Relaxed structures: Fm-3m Co2FeAl(100) on Pm-3m NdZn(100)

4 cells of Co2FeAl(100) on 5 of NdZn(100), with [01-1] along [012]; the film is strained by +2.3% and +2.3% in the plane and −2.5% along its normal. The learned potential PET-MAD placed the film on the substrate, for up to three pairs of terminations. DFT then relaxed up to 6 Å on each side of the interface, with the rest of the substrate held and the rest of the film rigid, and the same atoms of each slab alone.

The strained slab of Fm-3m Co2FeAl(100) alone (20 Al, 40 Co and 20 Fe atoms), relaxed in r2SCAN+rVV10:
80
Lattice="3.6519 7.3038 0 -7.3038 3.6519 0 0 0 25.6" pbc="T T F"
Co -1.53 2.706 6.467
Co 1.209 3.619 6.467
Co -5.182 4.532 6.467
Co -2.443 5.445 6.467
Co 0.296 6.358 6.467
Co 3.035 7.271 6.467
Co -3.356 8.184 6.467
Co -0.617 9.097 6.467
Al 0.296 1.793 7.934
Al -3.356 3.619 7.934
Al 2.122 5.445 7.934
Al -1.53 7.271 7.934
Fe -0.617 4.532 7.981
Fe -4.269 6.358 7.981
Fe 1.209 8.184 7.981
Fe -2.443 10.01 7.981
Co -1.53 2.706 9.332
Co 1.209 3.619 9.332
Co -5.182 4.532 9.332
Co -2.443 5.445 9.332
Co 0.296 6.358 9.332
Co 3.035 7.271 9.332
Co -3.356 8.184 9.332
Co -0.617 9.097 9.332
Fe 0.296 1.793 10.729
Fe -3.356 3.619 10.729
Al -0.617 4.532 10.735
Fe 2.122 5.445 10.729
Al -4.269 6.358 10.735
Fe -1.53 7.271 10.729
Al 1.209 8.184 10.735
Al -2.443 10.01 10.735
Co -1.53 2.706 12.113
Co 1.209 3.619 12.113
Co -5.182 4.532 12.113
Co -2.443 5.445 12.113
Co 0.296 6.358 12.113
Co 3.035 7.271 12.113
Co -3.356 8.184 12.113
Co -0.617 9.097 12.113
Al 0.296 1.793 13.488
Al -3.356 3.619 13.488
Fe -0.617 4.532 13.488
Al 2.122 5.445 13.488
Fe -4.269 6.358 13.488
Al -1.53 7.271 13.488
Fe 1.209 8.184 13.488
Fe -2.443 10.01 13.488
Co -1.53 2.706 14.863
Co 1.209 3.619 14.863
Co -5.182 4.532 14.863
Co -2.443 5.445 14.863
Co 0.296 6.358 14.863
Co 3.035 7.271 14.863
Co -3.356 8.184 14.863
Co -0.617 9.097 14.863
Fe 0.296 1.793 16.238
Fe -3.356 3.619 16.238
Al -0.617 4.532 16.238
Fe 2.122 5.445 16.238
Al -4.269 6.358 16.238
Fe -1.53 7.271 16.238
Al 1.209 8.184 16.238
Al -2.443 10.01 16.238
Co -1.53 2.706 17.613
Co 1.209 3.619 17.613
Co -5.182 4.532 17.613
Co -2.443 5.445 17.613
Co 0.296 6.358 17.613
Co 3.035 7.271 17.613
Co -3.356 8.184 17.613
Co -0.617 9.097 17.613
Al 0.296 1.793 18.988
Al -3.356 3.619 18.988
Fe -0.617 4.532 18.988
Al 2.122 5.445 18.988
Fe -4.269 6.358 18.988
Al -1.53 7.271 18.988
Fe 1.209 8.184 18.988
Fe -2.443 10.01 18.988

The strained slab of Fm-3m Co2FeAl(100) alone (20 Al, 40 Co and 20 Fe atoms), relaxed in r2SCAN+rVV10:
80
Lattice="3.6519 7.3038 0 -7.3038 3.6519 0 0 0 25.6" pbc="T T F"
Al -0.159 0.156 6.563
Al -3.811 1.982 6.563
Fe -1.071 2.895 6.65
Al 1.667 3.808 6.563
Fe -4.723 4.721 6.65
Al -1.985 5.634 6.563
Fe 0.755 6.547 6.65
Fe -2.897 8.373 6.65
Co -1.984 1.069 7.872
Co 0.755 1.982 7.872
Co -5.636 2.895 7.872
Co -2.897 3.808 7.872
Co -0.159 4.721 7.872
Co 2.581 5.634 7.872
Co -3.81 6.547 7.872
Co -1.071 7.46 7.872
Al -1.071 2.895 9.344
Al -4.723 4.721 9.344
Al 0.755 6.547 9.344
Al -2.897 8.373 9.344
Fe -0.158 0.156 9.359
Fe -3.81 1.982 9.359
Fe 1.668 3.808 9.359
Fe -1.984 5.634 9.359
Co -1.984 1.069 10.702
Co 0.755 1.982 10.702
Co -5.636 2.895 10.702
Co -2.897 3.808 10.702
Co -0.158 4.721 10.702
Co 2.581 5.634 10.702
Co -3.81 6.547 10.702
Co -1.071 7.46 10.702
Al -0.158 0.156 12.113
Al -3.81 1.982 12.113
Fe -1.071 2.895 12.113
Al 1.668 3.808 12.113
Fe -4.723 4.721 12.113
Al -1.984 5.634 12.113
Fe 0.755 6.547 12.113
Fe -2.897 8.373 12.113
Co -1.984 1.069 13.488
Co 0.755 1.982 13.488
Co -5.636 2.895 13.488
Co -2.897 3.808 13.488
Co -0.158 4.721 13.488
Co 2.581 5.634 13.488
Co -3.81 6.547 13.488
Co -1.071 7.46 13.488
Fe -0.158 0.156 14.863
Fe -3.81 1.982 14.863
Al -1.071 2.895 14.863
Fe 1.668 3.808 14.863
Al -4.723 4.721 14.863
Fe -1.984 5.634 14.863
Al 0.755 6.547 14.863
Al -2.897 8.373 14.863
Co -1.984 1.069 16.238
Co 0.755 1.982 16.238
Co -5.636 2.895 16.238
Co -2.897 3.808 16.238
Co -0.158 4.721 16.238
Co 2.581 5.634 16.238
Co -3.81 6.547 16.238
Co -1.071 7.46 16.238
Al -0.158 0.156 17.613
Al -3.81 1.982 17.613
Fe -1.071 2.895 17.613
Al 1.668 3.808 17.613
Fe -4.723 4.721 17.613
Al -1.984 5.634 17.613
Fe 0.755 6.547 17.613
Fe -2.897 8.373 17.613
Co -1.984 1.069 18.988
Co 0.755 1.982 18.988
Co -5.636 2.895 18.988
Co -2.897 3.808 18.988
Co -0.158 4.721 18.988
Co 2.581 5.634 18.988
Co -3.81 6.547 18.988
Co -1.071 7.46 18.988

The interface (20 Al, 40 Co, 20 Fe, 20 Nd and 20 Zn atoms), relaxed in r2SCAN+rVV10:
120
Lattice="3.6519 7.3038 0 -7.3038 3.6519 0 0 0 40.96" pbc="T T F"
Zn -1.818 1.819 6.616
Zn -5.47 5.471 6.616
Zn -1.818 5.471 6.616
Zn 1.834 5.471 6.616
Zn -1.818 9.123 6.616
Nd -3.648 3.645 8.36
Nd 0.004 3.645 8.36
Nd -3.648 7.297 8.36
Nd 0.004 7.297 8.36
Nd -3.648 10.949 8.36
Zn -1.821 1.824 10.263
Zn -5.473 5.476 10.263
Zn -1.821 5.476 10.263
Zn 1.831 5.476 10.263
Zn -1.821 9.128 10.263
Nd 0 0 12.182
Nd -3.652 3.652 12.182
Nd 0 3.652 12.182
Nd -3.652 7.304 12.182
Nd 0 7.304 12.182
Zn -1.826 1.826 14.008
Zn -5.478 5.478 14.008
Zn -1.826 5.478 14.008
Zn 1.826 5.478 14.008
Zn -1.826 9.13 14.008
Nd -0.007 0.025 15.786
Nd -3.678 3.645 15.789
Nd 0.024 3.659 15.785
Nd -3.644 7.279 15.787
Nd 0.002 7.306 15.819
Zn -1.792 1.947 17.516
Zn -1.85 5.36 17.51
Zn 1.943 5.449 17.51
Zn -5.484 5.477 17.535
Zn -1.949 9.16 17.519
Nd -0.245 0.141 19.527
Nd -3.797 3.414 19.523
Nd 0.146 3.9 19.529
Nd -3.408 7.152 19.524
Nd -0.001 7.312 19.454
Co -2.455 1.796 21.449
Co -1.784 8.523 21.444
Co -1.191 5.54 21.451
Co 1.778 6.132 21.454
Co -0.085 2.499 21.601
Co -6.111 3.611 21.591
Co -3.55 4.841 21.591
Co -4.813 7.443 21.592
Al -0.002 7.328 22.768
Fe -0.892 0.761 22.872
Fe -4.383 2.78 22.87
Al -1.821 3.669 22.915
Fe 0.737 4.564 22.872
Al -5.463 5.518 22.911
Fe -2.759 6.594 22.866
Al -3.643 9.163 22.913
Co -2.693 1.799 24.258
Co -0.014 2.716 24.272
Co -6.337 3.663 24.266
Co -3.626 4.636 24.268
Co -0.953 5.55 24.256
Co 1.78 6.373 24.256
Co -4.604 7.354 24.271
Co -1.774 8.284 24.257
Al -0.898 0.905 25.645
Al -4.528 2.775 25.645
Fe -1.822 3.676 25.647
Al 0.884 4.58 25.645
Al -2.745 6.449 25.645
Fe 0.003 7.328 25.645
Fe -3.647 9.157 25.647
Fe -5.472 5.504 25.651
Co -2.735 1.851 27.032
Co 0.004 2.765 27.032
Co -6.387 3.677 27.032
Co -3.648 4.59 27.032
Co -0.909 5.503 27.032
Co 1.83 6.416 27.032
Co -4.561 7.329 27.032
Co -1.822 8.242 27.032
Fe -0.909 0.939 28.407
Fe -4.561 2.764 28.407
Al -1.822 3.677 28.407
Fe 0.917 4.59 28.407
Al -5.474 5.503 28.407
Fe -2.735 6.416 28.407
Al 0.004 7.329 28.407
Al -3.648 9.155 28.407
Co -2.735 1.851 29.782
Co 0.004 2.765 29.782
Co -6.387 3.677 29.782
Co -3.648 4.59 29.782
Co -0.909 5.503 29.782
Co 1.83 6.416 29.782
Co -4.561 7.329 29.782
Co -1.822 8.242 29.782
Al -0.909 0.939 31.157
Al -4.561 2.764 31.157
Fe -1.822 3.677 31.157
Al 0.917 4.59 31.157
Fe -5.474 5.503 31.157
Al -2.735 6.416 31.157
Fe 0.004 7.329 31.157
Fe -3.648 9.155 31.157
Co -2.735 1.851 32.532
Co 0.004 2.765 32.532
Co -6.387 3.677 32.532
Co -3.648 4.59 32.532
Co -0.909 5.503 32.532
Co 1.83 6.416 32.532
Co -4.561 7.329 32.532
Co -1.822 8.242 32.532
Fe -0.909 0.939 33.907
Fe -4.561 2.764 33.907
Al -1.822 3.677 33.907
Fe 0.917 4.59 33.907
Al -5.474 5.503 33.907
Fe -2.735 6.416 33.907
Al 0.004 7.329 33.907
Al -3.648 9.155 33.907
